Relaxed structures from a DFT study of the Al-terminated θ-CuAl2(110) / 3.3 F atoms per nm² / Al2-terminated θ-CuAl2(110) junction

They can include metastable forms and reference structures, such as a clean host or a free molecule. Learned potentials proposed many of the starting structures, and made any amorphous part.

The stack (Al66Cu36F2), relaxed in r2SCAN under constraints:
104
Lattice="8.3568 0 0 -4.0469 7.3115 0 0 0 37" pbc="T T F"
Al 3.536 1.273 6.5
Al -0.599 3.71 6.5
Al 3.624 6.147 6.5
Cu 1.425 0.054 7.27
Cu -0.642 1.273 7.27
Cu 5.647 2.491 7.27
Cu 3.58 3.71 7.27
Cu 1.512 4.929 7.27
Cu -0.555 6.147 7.27
Al 5.603 0.054 8.041
Al 1.469 2.491 8.041
Al -2.666 4.929 8.041
Al 0 0 9.392
Al 2.85 0.109 9.392
Al 4.222 2.437 9.392
Al -1.285 2.546 9.392
Al 0.088 4.874 9.392
Al 2.937 4.983 9.392
Al 5.603 0.054 10.744
Al 1.469 2.491 10.744
Al -2.666 4.929 10.744
Cu 1.426 0.054 11.491
Cu -0.641 1.275 11.499
Cu 5.65 2.489 11.503
Cu 3.58 3.71 11.491
Cu 1.511 4.926 11.499
Cu -0.551 6.146 11.503
Al 3.621 6.149 12.234
Al 3.534 1.275 12.254
Al -0.591 3.706 12.268
Al 6.304 1.212 13.612
Al 0.795 1.326 13.604
Al 2.163 3.647 13.604
Al 5.008 3.751 13.585
Al -1.965 6.099 13.585
Al 0.884 6.194 13.611
Al 3.544 1.271 14.949
Al 3.605 6.161 14.914
Al -0.524 3.668 14.986
Cu 1.456 0.056 15.721
Cu -0.631 1.244 15.738
Cu 5.675 2.483 15.733
Cu 3.595 3.686 15.721
Cu 1.546 4.937 15.737
Cu -0.532 6.131 15.733
Al -2.635 4.913 16.115
Al 5.542 0.093 16.501
Al 1.497 2.478 16.516
Al 2.951 0.099 17.909
Al 0.26 0.345 17.91
Al 4.284 2.36 17.91
Al -1.252 2.498 17.91
Al 2.766 4.595 17.909
Al 0.15 4.875 17.91
F -2.711 4.96 17.91
F 3.654 6.134 17.91
Al 5.542 0.097 19.318
Al 1.497 2.481 19.304
Al -2.634 4.916 19.704
Cu 1.457 0.06 20.098
Cu -0.631 1.247 20.082
Cu 5.675 2.487 20.087
Cu 3.596 3.689 20.098
Cu 1.547 4.941 20.082
Cu -0.531 6.135 20.087
Al -0.523 3.672 20.836
Al 3.545 1.274 20.872
Al 3.605 6.165 20.907
Al 6.303 1.219 22.21
Al 0.795 1.334 22.214
Al 2.162 3.654 22.215
Al 5.009 3.758 22.233
Al -1.965 6.104 22.234
Al 0.883 6.202 22.209
Al 3.534 1.284 23.57
Al -0.591 3.715 23.559
Al 3.621 6.159 23.589
Cu 1.426 0.064 24.319
Cu -0.642 1.282 24.319
Cu 5.648 2.501 24.319
Cu 3.581 3.72 24.319
Cu 1.513 4.938 24.319
Cu -0.554 6.157 24.319
Al 5.604 0.064 25.089
Al 1.469 2.501 25.089
Al -2.665 4.938 25.089
Al 0.001 0.01 26.44
Al 2.85 0.118 26.44
Al 4.223 2.447 26.44
Al -1.284 2.555 26.44
Al 0.088 4.884 26.44
Al 2.938 4.993 26.44
Al 5.604 0.064 27.792
Al 1.469 2.501 27.792
Al -2.665 4.938 27.792
Cu 1.426 0.064 28.562
Cu -0.642 1.282 28.562
Cu 5.648 2.501 28.562
Cu 3.581 3.72 28.562
Cu 1.513 4.938 28.562
Cu -0.554 6.157 28.562
Al 3.537 1.282 29.333
Al -0.598 3.72 29.333
Al 3.624 6.157 29.333

The stack (Al66Cu36F2), relaxed in r2SCAN under constraints:
104
Lattice="8.3568 0 0 -4.0469 7.3115 0 0 0 37" pbc="T T F"
Al 3.536 1.273 6.5
Al -0.599 3.71 6.5
Al 3.624 6.147 6.5
Cu 1.425 0.054 7.27
Cu -0.642 1.273 7.27
Cu 5.647 2.491 7.27
Cu 3.58 3.71 7.27
Cu 1.512 4.929 7.27
Cu -0.555 6.147 7.27
Al 5.603 0.054 8.041
Al 1.469 2.491 8.041
Al -2.666 4.929 8.041
Al 0 0 9.392
Al 2.85 0.109 9.392
Al 4.222 2.437 9.392
Al -1.285 2.546 9.392
Al 0.088 4.874 9.392
Al 2.937 4.983 9.392
Al 5.603 0.054 10.744
Al 1.469 2.491 10.744
Al -2.666 4.929 10.744
Cu 1.424 0.059 11.496
Cu -0.642 1.274 11.494
Cu 5.649 2.487 11.496
Cu 3.575 3.71 11.496
Cu 1.513 4.929 11.494
Cu -0.55 6.149 11.496
Al -0.576 3.698 12.228
Al 3.602 6.161 12.228
Al 3.536 1.274 12.259
Al 4.989 3.738 13.548
Al -1.96 6.125 13.548
Al 6.298 1.22 13.615
Al 0.777 1.331 13.613
Al 2.153 3.664 13.615
Al 0.877 6.199 13.613
Al -0.487 3.65 14.901
Al 3.518 6.216 14.901
Al 3.539 1.277 14.965
Cu 1.436 0.071 15.735
Cu 5.643 2.484 15.735
Cu 3.576 3.702 15.735
Cu -0.545 6.165 15.735
Cu -0.639 1.277 15.794
Al -2.663 4.933 15.821
Cu 1.516 4.933 15.794
Al 5.562 0.085 16.563
Al 1.516 2.47 16.563
Al 2.879 0.157 17.954
Al 0.217 0.3 17.956
Al 6.864 2.258 17.954
Al 4.202 2.401 17.955
F -1.112 4.022 17.955
Al 2.787 4.661 17.954
Al 0.247 5.209 17.955
F 4.147 5.847 17.955
Al 5.564 0.088 19.346
Al 1.518 2.473 19.346
Cu -0.637 1.281 20.115
Al -2.66 4.937 20.086
Cu 1.518 4.936 20.115
Cu 1.438 0.075 20.174
Cu 5.644 2.487 20.174
Cu 3.578 3.705 20.174
Cu -0.542 6.168 20.175
Al 3.541 1.281 20.947
Al -0.485 3.654 21.011
Al 3.52 6.219 21.011
Al 6.301 1.226 22.296
Al 0.782 1.337 22.295
Al 2.157 3.669 22.296
Al 0.88 6.205 22.295
Al 4.994 3.745 22.36
Al -1.957 6.129 22.36
Al 3.542 1.282 23.657
Al -0.569 3.706 23.686
Al 3.607 6.17 23.686
Cu 1.431 0.064 24.41
Cu -0.636 1.283 24.41
Cu 5.654 2.501 24.41
Cu 3.586 3.72 24.41
Cu 1.519 4.938 24.41
Cu -0.548 6.157 24.41
Al 5.61 0.064 25.181
Al 1.475 2.501 25.181
Al -2.659 4.938 25.181
Al 0.006 0.01 26.532
Al 2.856 0.118 26.532
Al 4.229 2.447 26.532
Al -1.278 2.555 26.532
Al 0.094 4.884 26.532
Al 2.944 4.993 26.532
Al 5.61 0.064 27.884
Al 1.475 2.501 27.884
Al -2.659 4.938 27.884
Cu 1.431 0.064 28.654
Cu -0.636 1.283 28.654
Cu 5.654 2.501 28.654
Cu 3.586 3.72 28.654
Cu 1.519 4.938 28.654
Cu -0.548 6.157 28.654
Al 3.542 1.283 29.424
Al -0.592 3.72 29.424
Al 3.63 6.157 29.424

The stack (Al66Cu36F2), relaxed in r2SCAN under constraints:
104
Lattice="8.3568 0 0 -4.0469 7.3115 0 0 0 37" pbc="T T F"
Al 3.536 1.273 6.5
Al -0.599 3.71 6.5
Al 3.624 6.147 6.5
Cu 1.425 0.054 7.27
Cu -0.642 1.273 7.27
Cu 5.647 2.491 7.27
Cu 3.58 3.71 7.27
Cu 1.512 4.929 7.27
Cu -0.555 6.147 7.27
Al 5.603 0.054 8.041
Al 1.469 2.491 8.041
Al -2.666 4.929 8.041
Al 0 0 9.392
Al 2.85 0.109 9.392
Al 4.222 2.437 9.392
Al -1.285 2.546 9.392
Al 0.088 4.874 9.392
Al 2.937 4.983 9.392
Al 5.603 0.054 10.744
Al 1.469 2.491 10.744
Al -2.666 4.929 10.744
Cu 1.428 0.059 11.496
Cu -0.642 1.274 11.503
Cu 5.645 2.488 11.496
Cu 3.578 3.706 11.496
Cu 1.513 4.929 11.503
Cu -0.552 6.152 11.496
Al 3.536 1.274 12.249
Al -0.605 3.715 12.228
Al 3.631 6.144 12.228
Al 6.292 1.223 13.605
Al 0.782 1.329 13.603
Al 2.156 3.661 13.604
Al 5.005 3.766 13.592
Al -1.978 6.098 13.593
Al 0.871 6.203 13.603
Al 3.537 1.278 14.913
Al -0.628 3.733 14.913
Al 3.656 6.135 14.913
Cu 1.419 0.046 15.728
Cu 5.656 2.511 15.729
Cu 3.59 3.729 15.729
Cu -0.562 6.14 15.728
Cu -0.641 1.278 15.763
Cu 1.514 4.934 15.762
Al 5.63 0.045 16.227
Al 1.445 2.512 16.226
Al -2.664 4.935 16.442
Al 8.252 0 17.918
F 4.99 0.424 17.917
F 2.082 2.138 17.917
Al -1.176 2.561 17.916
Al 4.548 2.995 17.918
Al 0.135 4.785 17.918
Al 2.894 5.088 17.917
Al -1.52 6.877 17.916
Al -2.664 4.938 19.392
Al 5.632 0.049 19.607
Al 1.446 2.516 19.608
Cu 1.421 0.05 20.104
Cu -0.64 1.282 20.072
Cu 5.657 2.515 20.105
Cu 3.591 3.732 20.105
Cu 1.515 4.938 20.072
Cu -0.561 6.144 20.104
Al 3.539 1.282 20.923
Al -0.627 3.738 20.922
Al 3.657 6.139 20.922
Al 6.294 1.231 22.231
Al 0.784 1.337 22.23
Al 2.158 3.669 22.231
Al 5.007 3.775 22.238
Al -1.976 6.105 22.239
Al 0.873 6.211 22.23
Al 3.54 1.286 23.591
Al -0.599 3.726 23.608
Al 3.633 6.158 23.608
Cu 1.429 0.068 24.332
Cu -0.638 1.286 24.332
Cu 5.651 2.505 24.332
Cu 3.584 3.724 24.332
Cu 1.517 4.942 24.332
Cu -0.55 6.161 24.332
Al 5.608 0.068 25.102
Al 1.473 2.505 25.102
Al -2.662 4.942 25.102
Al 0.004 0.014 26.454
Al 2.854 0.122 26.454
Al 4.227 2.451 26.454
Al -1.281 2.559 26.454
Al 0.092 4.888 26.454
Al 2.942 4.997 26.454
Al 5.608 0.068 27.805
Al 1.473 2.505 27.805
Al -2.662 4.942 27.805
Cu 1.429 0.068 28.575
Cu -0.638 1.286 28.575
Cu 5.651 2.505 28.575
Cu 3.584 3.724 28.575
Cu 1.517 4.942 28.575
Cu -0.55 6.161 28.575
Al 3.54 1.286 29.346
Al -0.594 3.724 29.346
Al 3.628 6.161 29.346

The stack (Al66Cu36F2), relaxed in r2SCAN under constraints:
104
Lattice="8.3568 0 0 -4.0469 7.3115 0 0 0 37" pbc="T T F"
Al 3.536 1.273 6.5
Al -0.599 3.71 6.5
Al 3.624 6.147 6.5
Cu 1.425 0.054 7.27
Cu -0.642 1.273 7.27
Cu 5.647 2.491 7.27
Cu 3.58 3.71 7.27
Cu 1.512 4.929 7.27
Cu -0.555 6.147 7.27
Al 5.603 0.054 8.041
Al 1.469 2.491 8.041
Al -2.666 4.929 8.041
Al 0 0 9.392
Al 2.85 0.109 9.392
Al 4.222 2.437 9.392
Al -1.285 2.546 9.392
Al 0.088 4.874 9.392
Al 2.937 4.983 9.392
Al 5.603 0.054 10.744
Al 1.469 2.491 10.744
Al -2.666 4.929 10.744
Cu 1.425 0.055 11.501
Cu -0.641 1.269 11.493
Cu 5.643 2.491 11.493
Cu 3.58 3.71 11.501
Cu 1.517 4.93 11.494
Cu -0.556 6.152 11.494
Al -0.598 3.711 12.231
Al 3.534 1.275 12.259
Al 3.626 6.146 12.259
Al 6.294 1.226 13.583
Al 0.779 1.332 13.605
Al 2.151 3.659 13.606
Al 5.01 3.764 13.605
Al -1.975 6.091 13.606
Al 0.868 6.198 13.583
Al -0.597 3.713 14.924
Al 3.511 1.292 14.952
Al 3.652 6.134 14.952
Cu 1.427 0.058 15.703
Cu -0.622 1.288 15.745
Cu 5.65 2.517 15.745
Cu 3.581 3.713 15.703
Cu 1.513 4.909 15.745
Cu -0.572 6.138 15.745
Al 5.605 0.057 16.078
Al 1.553 2.446 16.519
Al -2.747 4.981 16.518
Al 2.746 0.141 17.911
F 5.606 0.058 17.911
Al 6.868 2.199 17.911
Al 4.149 2.521 17.912
F -0.598 3.715 17.911
Al 3.015 4.907 17.911
Al 0.298 5.23 17.912
Al -3.938 7.288 17.912
Al 1.554 2.448 19.304
Al -2.746 4.983 19.305
Al 5.606 0.06 19.744
Cu 1.428 0.06 20.12
Cu -0.62 1.291 20.077
Cu 5.652 2.519 20.077
Cu 3.583 3.715 20.12
Cu 1.514 4.912 20.077
Cu -0.571 6.141 20.077
Al 3.512 1.294 20.874
Al -0.595 3.716 20.898
Al 3.653 6.137 20.874
Al 6.296 1.231 22.238
Al 0.783 1.337 22.217
Al 2.154 3.664 22.218
Al 5.012 3.77 22.217
Al -1.973 6.097 22.218
Al 0.871 6.203 22.238
Al 3.538 1.283 23.57
Al -0.594 3.718 23.593
Al 3.63 6.154 23.57
Cu 1.429 0.063 24.323
Cu -0.638 1.281 24.323
Cu 5.651 2.5 24.323
Cu 3.584 3.719 24.323
Cu 1.517 4.937 24.323
Cu -0.551 6.156 24.323
Al 5.607 0.063 25.093
Al 1.473 2.5 25.093
Al -2.662 4.937 25.093
Al 0.004 0.009 26.445
Al 2.854 0.117 26.445
Al 4.227 2.446 26.445
Al -1.281 2.554 26.445
Al 0.092 4.883 26.445
Al 2.942 4.992 26.445
Al 5.607 0.063 27.796
Al 1.473 2.5 27.796
Al -2.662 4.937 27.796
Cu 1.429 0.063 28.567
Cu -0.638 1.281 28.567
Cu 5.651 2.5 28.567
Cu 3.584 3.719 28.567
Cu 1.517 4.937 28.567
Cu -0.551 6.156 28.567
Al 3.54 1.281 29.337
Al -0.594 3.719 29.337
Al 3.628 6.156 29.337

The stack (Al66Cu36F2), relaxed in r2SCAN under constraints:
104
Lattice="8.3568 0 0 -4.0469 7.3115 0 0 0 37" pbc="T T F"
Al 3.536 1.273 6.5
Al -0.599 3.71 6.5
Al 3.624 6.147 6.5
Cu 1.425 0.054 7.27
Cu -0.642 1.273 7.27
Cu 5.647 2.491 7.27
Cu 3.58 3.71 7.27
Cu 1.512 4.929 7.27
Cu -0.555 6.147 7.27
Al 5.603 0.054 8.041
Al 1.469 2.491 8.041
Al -2.666 4.929 8.041
Al 0 0 9.392
Al 2.85 0.109 9.392
Al 4.222 2.437 9.392
Al -1.285 2.546 9.392
Al 0.088 4.874 9.392
Al 2.937 4.983 9.392
Al 5.603 0.054 10.744
Al 1.469 2.491 10.744
Al -2.666 4.929 10.744
Cu 1.423 0.055 11.5
Cu -0.641 1.272 11.5
Cu 5.647 2.492 11.497
Cu 3.579 3.712 11.5
Cu 1.514 4.928 11.5
Cu -0.555 6.148 11.497
Al 3.533 1.275 12.267
Al -0.595 3.709 12.267
Al 3.624 6.148 12.265
Al 6.295 1.229 13.594
Al 0.784 1.33 13.611
Al 2.155 3.656 13.612
Al 5.001 3.758 13.593
Al -1.974 6.102 13.594
Al 0.866 6.195 13.593
Al 3.494 1.301 14.979
Al -0.554 3.687 14.979
Al 3.625 6.15 14.977
Cu 1.425 0.065 15.734
Cu -0.634 1.278 15.734
Cu 3.574 3.71 15.734
Cu 1.515 4.924 15.734
Cu 5.648 2.494 15.757
Cu -0.554 6.15 15.757
Al 5.591 0.065 16.127
Al -2.652 4.923 16.127
Al 1.47 2.494 16.544
Al 0.039 0.066 17.911
F 5.614 0.053 17.91
Al 2.781 0.18 17.91
Al -1.19 2.52 17.91
Al 4.131 2.471 17.911
Al 0.161 4.812 17.911
F -2.672 4.938 17.91
Al 2.903 4.926 17.91
Al 1.472 2.497 19.276
Al 5.593 0.068 19.693
Al -2.65 4.927 19.693
Cu 1.427 0.068 20.087
Cu -0.632 1.282 20.087
Cu 5.65 2.498 20.063
Cu 3.575 3.713 20.087
Cu 1.517 4.927 20.087
Cu -0.552 6.153 20.063
Al 3.496 1.304 20.842
Al -0.552 3.691 20.842
Al 3.626 6.153 20.845
Al 6.297 1.233 22.226
Al 0.787 1.336 22.209
Al 2.157 3.661 22.21
Al 5.003 3.764 22.226
Al -1.972 6.108 22.226
Al 0.869 6.201 22.226
Al 3.536 1.283 23.556
Al -0.592 3.716 23.556
Al 3.627 6.156 23.56
Cu 1.429 0.063 24.318
Cu -0.639 1.281 24.318
Cu 5.651 2.5 24.318
Cu 3.584 3.719 24.318
Cu 1.516 4.937 24.318
Cu -0.551 6.156 24.318
Al 5.607 0.063 25.088
Al 1.472 2.5 25.088
Al -2.662 4.937 25.088
Al 0.004 0.008 26.44
Al 2.853 0.117 26.44
Al 4.226 2.446 26.44
Al -1.281 2.554 26.44
Al 0.091 4.883 26.44
Al 2.941 4.991 26.44
Al 5.607 0.063 27.791
Al 1.472 2.5 27.791
Al -2.662 4.937 27.791
Cu 1.429 0.063 28.562
Cu -0.639 1.281 28.562
Cu 5.651 2.5 28.562
Cu 3.584 3.719 28.562
Cu 1.516 4.937 28.562
Cu -0.551 6.156 28.562
Al 3.54 1.281 29.332
Al -0.595 3.719 29.332
Al 3.627 6.156 29.332

The stack (Al66Cu36F2), relaxed in r2SCAN under constraints:
104
Lattice="8.3568 0 0 -4.0469 7.3115 0 0 0 37" pbc="T T F"
Al 3.536 1.273 6.5
Al -0.599 3.71 6.5
Al 3.624 6.147 6.5
Cu 1.425 0.054 7.27
Cu -0.642 1.273 7.27
Cu 5.647 2.491 7.27
Cu 3.58 3.71 7.27
Cu 1.512 4.929 7.27
Cu -0.555 6.147 7.27
Al 5.603 0.054 8.041
Al 1.469 2.491 8.041
Al -2.666 4.929 8.041
Al 0 0 9.392
Al 2.85 0.109 9.392
Al 4.222 2.437 9.392
Al -1.285 2.546 9.392
Al 0.088 4.874 9.392
Al 2.937 4.983 9.392
Al 5.603 0.054 10.744
Al 1.469 2.491 10.744
Al -2.666 4.929 10.744
Cu 1.422 0.051 11.512
Cu -0.642 1.267 11.507
Cu 5.651 2.483 11.49
Cu 3.582 3.713 11.5
Cu 1.512 4.939 11.495
Cu -0.554 6.153 11.499
Al 3.538 1.274 12.249
Al -0.59 3.705 12.234
Al 3.613 6.153 12.264
Al 5.059 3.78 13.548
Al 6.28 1.224 13.628
Al 0.764 1.31 13.633
Al 2.12 3.633 13.557
Al -1.946 6.125 13.614
Al 0.891 6.197 13.625
Al 3.552 1.185 14.928
Al -0.555 3.685 14.905
Al 3.602 6.241 14.948
Cu 1.438 0.07 15.77
Cu -0.664 1.286 15.79
Cu 5.612 2.501 15.76
Al 3.566 3.7 15.807
Cu 1.543 4.905 15.751
Cu -0.516 6.146 15.761
Al -2.593 4.983 16.18
Al 5.599 0.06 16.567
Al 1.423 2.414 16.553
Al 2.895 0.096 17.968
Al 0.22 0.353 17.977
Al 6.835 2.231 17.978
F -0.856 3.884 17.969
Cu 2.494 4.126 17.999
F 5.355 5.044 17.96
Al 0.361 5.216 17.963
Al 4.2 2.321 18.102
Al 5.601 0.026 19.375
Al 1.496 2.427 19.479
Al -2.713 4.9 19.751
Cu 1.421 0.019 20.173
Cu -0.646 1.249 20.16
Cu 5.646 2.456 20.199
Cu 3.562 3.663 20.248
Cu 1.509 4.898 20.182
Cu -0.562 6.114 20.171
Al 3.55 1.216 20.974
Al -0.581 3.671 21.016
Al 3.565 6.139 20.968
Al 6.283 1.178 22.31
Al 0.761 1.281 22.309
Al 2.128 3.613 22.325
Al 4.996 3.727 22.337
Al -1.98 6.077 22.321
Al 0.861 6.167 22.303
Al 3.524 1.239 23.674
Al -0.607 3.674 23.695
Al 3.602 6.125 23.672
Cu 1.411 0.023 24.418
Cu -0.656 1.242 24.418
Cu 5.634 2.46 24.418
Cu 3.566 3.679 24.418
Cu 1.499 4.897 24.418
Cu -0.568 6.116 24.418
Al 5.59 0.023 25.189
Al 1.455 2.46 25.189
Al -2.679 4.897 25.189
Al 2.836 0.077 26.54
Al 4.209 2.406 26.54
Al -1.298 2.515 26.54
Al 0.074 4.843 26.54
Al 2.924 4.952 26.54
Al 4.296 7.28 26.54
Al 5.59 0.023 27.892
Al 1.455 2.46 27.892
Al -2.679 4.897 27.892
Cu 1.411 0.023 28.662
Cu -0.656 1.242 28.662
Cu 5.634 2.46 28.662
Cu 3.566 3.679 28.662
Cu 1.499 4.897 28.662
Cu -0.568 6.116 28.662
Al 3.523 1.242 29.432
Al -0.612 3.679 29.432
Al 3.61 6.116 29.432

The stack (Al66Cu36F2), relaxed in r2SCAN under constraints:
104
Lattice="8.3568 0 0 -4.0469 7.3115 0 0 0 37" pbc="T T F"
Al 3.536 1.273 6.5
Al -0.599 3.71 6.5
Al 3.624 6.147 6.5
Cu 1.425 0.054 7.27
Cu -0.642 1.273 7.27
Cu 5.647 2.491 7.27
Cu 3.58 3.71 7.27
Cu 1.512 4.929 7.27
Cu -0.555 6.147 7.27
Al 5.603 0.054 8.041
Al 1.469 2.491 8.041
Al -2.666 4.929 8.041
Al 0 0 9.392
Al 2.85 0.109 9.392
Al 4.222 2.437 9.392
Al -1.285 2.546 9.392
Al 0.088 4.874 9.392
Al 2.937 4.983 9.392
Al 5.603 0.054 10.744
Al 1.469 2.491 10.744
Al -2.666 4.929 10.744
Cu 1.427 0.056 11.51
Cu -0.634 1.28 11.488
Cu 5.65 2.499 11.493
Cu 3.57 3.712 11.496
Cu 1.504 4.924 11.499
Cu -0.559 6.142 11.503
Al 3.543 1.272 12.224
Al 3.614 6.152 12.229
Al -0.599 3.711 12.254
Al 6.278 1.178 13.542
Al 0.769 1.345 13.615
Al 2.168 3.654 13.624
Al 4.992 3.823 13.559
Al -1.973 6.125 13.631
Al 0.859 6.179 13.618
Al 3.496 1.218 14.889
Al -0.554 3.779 14.916
Al 3.583 6.161 14.904
Cu -0.686 1.269 15.703
Cu 1.401 0.087 15.792
Al 5.655 2.484 15.809
Cu 3.606 3.688 15.809
Cu 1.528 4.924 15.763
Cu -0.544 6.18 15.779
Al 1.472 2.486 16.279
Al -2.71 5.056 16.311
Al 1.592 7.273 16.521
F 0.789 2.809 17.948
Al 2.769 0.184 17.961
Cu 6.533 1.7 17.988
F -2.113 4.532 17.963
Al 3.01 4.981 17.964
Al 0.354 5.361 17.968
Al 4.277 7.266 17.953
Al 4.103 2.403 18.076
Al 5.556 0.048 19.481
Al 1.423 2.463 19.632
Al 5.619 4.913 19.641
Cu 1.368 0.033 20.113
Cu 3.521 3.704 20.144
Cu 7.657 1.244 20.199
Cu 5.594 2.467 20.213
Cu 1.467 4.929 20.157
Cu -0.601 6.147 20.152
Al 3.5 1.245 20.979
Al -0.65 3.692 20.972
Al 3.551 6.147 20.99
Al 6.23 1.195 22.312
Al 0.729 1.31 22.289
Al 2.096 3.648 22.292
Al 4.948 3.759 22.297
Al -2.029 6.088 22.286
Al 0.806 6.177 22.295
Al 3.479 1.261 23.667
Al -0.654 3.704 23.652
Al 3.562 6.138 23.673
Cu 1.366 0.045 24.393
Cu 7.656 1.264 24.393
Cu 5.588 2.482 24.393
Cu 3.521 3.701 24.393
Cu 1.454 4.919 24.393
Cu -0.613 6.138 24.393
Al 5.545 0.045 25.164
Al 1.41 2.482 25.164
Al 5.632 4.919 25.164
Al 2.791 0.099 26.515
Al 4.164 2.428 26.515
Al -1.343 2.536 26.515
Al 0.029 4.865 26.515
Al 2.879 4.974 26.515
Al 4.251 7.302 26.515
Al 5.545 0.045 27.867
Al 1.41 2.482 27.867
Al 5.632 4.919 27.867
Cu 1.366 0.045 28.637
Cu 7.656 1.264 28.637
Cu 5.588 2.482 28.637
Cu 3.521 3.701 28.637
Cu 1.454 4.919 28.637
Cu -0.613 6.138 28.637
Al 3.477 1.264 29.407
Al -0.657 3.701 29.407
Al 3.565 6.138 29.407

The stack (Al66Cu36F2), relaxed in r2SCAN under constraints:
104
Lattice="8.3568 0 0 -4.0469 7.3115 0 0 0 37" pbc="T T F"
Al 3.536 1.273 6.5
Al -0.599 3.71 6.5
Al 3.624 6.147 6.5
Cu 1.425 0.054 7.27
Cu -0.642 1.273 7.27
Cu 5.647 2.491 7.27
Cu 3.58 3.71 7.27
Cu 1.512 4.929 7.27
Cu -0.555 6.147 7.27
Al 5.603 0.054 8.041
Al 1.469 2.491 8.041
Al -2.666 4.929 8.041
Al 0 0 9.392
Al 2.85 0.109 9.392
Al 4.222 2.437 9.392
Al -1.285 2.546 9.392
Al 0.088 4.874 9.392
Al 2.937 4.983 9.392
Al 5.603 0.054 10.744
Al 1.469 2.491 10.744
Al -2.666 4.929 10.744
Cu 1.424 0.056 11.503
Cu -0.643 1.274 11.509
Cu 5.653 2.493 11.509
Cu 3.589 3.706 11.494
Cu 1.513 4.928 11.491
Cu -0.564 6.147 11.493
Al -0.605 3.716 12.244
Al 3.621 6.143 12.239
Al 3.55 1.27 12.263
Al 2.163 3.599 13.539
Al 0.86 6.259 13.545
Al 6.286 1.248 13.646
Al 0.76 1.293 13.616
Al 4.987 3.769 13.629
Al -1.967 6.079 13.62
Al -0.685 3.69 14.916
Al 3.68 6.218 14.913
Al 3.596 1.243 14.957
Cu 1.43 0.032 15.718
Cu -0.664 1.272 15.791
Cu 5.631 2.532 15.81
Cu 3.551 3.751 15.764
Al 1.526 4.971 15.771
Cu -0.523 6.154 15.78
Al 1.498 2.385 16.192
Al -2.712 4.986 16.513
Al 5.581 0.171 16.67
Al 8.334 0.008 17.987
F 1.768 2.307 17.99
Al 6.931 2.268 17.998
Al 4.455 2.925 17.995
F -0.291 3.639 17.973
Cu -1.672 6.74 17.976
Al 2.941 5.112 18.111
Al 0.259 5.353 18.09
Al 5.601 0.12 19.448
Al -2.713 5.023 19.456
Al 1.492 2.52 19.778
Cu 1.408 0.096 20.248
Cu -0.647 1.321 20.198
Cu 5.661 2.565 20.181
Cu 3.581 3.763 20.219
Cu 1.502 4.979 20.246
Cu -0.575 6.218 20.23
Al 3.576 1.304 21.008
Al -0.629 3.782 21.038
Al 3.598 6.209 20.999
Al 6.285 1.282 22.333
Al 5 3.808 22.34
Al 0.866 6.268 22.344
Al 0.768 1.369 22.355
Al 2.159 3.714 22.364
Al -1.988 6.136 22.355
Al 3.548 1.328 23.704
Al -0.606 3.769 23.723
Al 3.622 6.204 23.702
Cu 1.425 0.111 24.449
Cu -0.642 1.33 24.449
Cu 5.647 2.549 24.449
Cu 3.58 3.767 24.449
Cu 1.513 4.986 24.449
Cu -0.554 6.204 24.449
Al 5.604 0.111 25.219
Al 1.469 2.549 25.219
Al -2.666 4.986 25.219
Al 0 0.057 26.571
Al 2.85 0.166 26.571
Al 4.223 2.494 26.571
Al -1.285 2.603 26.571
Al 0.088 4.931 26.571
Al 2.938 5.04 26.571
Al 5.604 0.111 27.922
Al 1.469 2.549 27.922
Al -2.666 4.986 27.922
Cu 1.425 0.111 28.693
Cu -0.642 1.33 28.693
Cu 5.647 2.549 28.693
Cu 3.58 3.767 28.693
Cu 1.513 4.986 28.693
Cu -0.554 6.204 28.693
Al 3.536 1.33 29.463
Al -0.598 3.767 29.463
Al 3.624 6.204 29.463
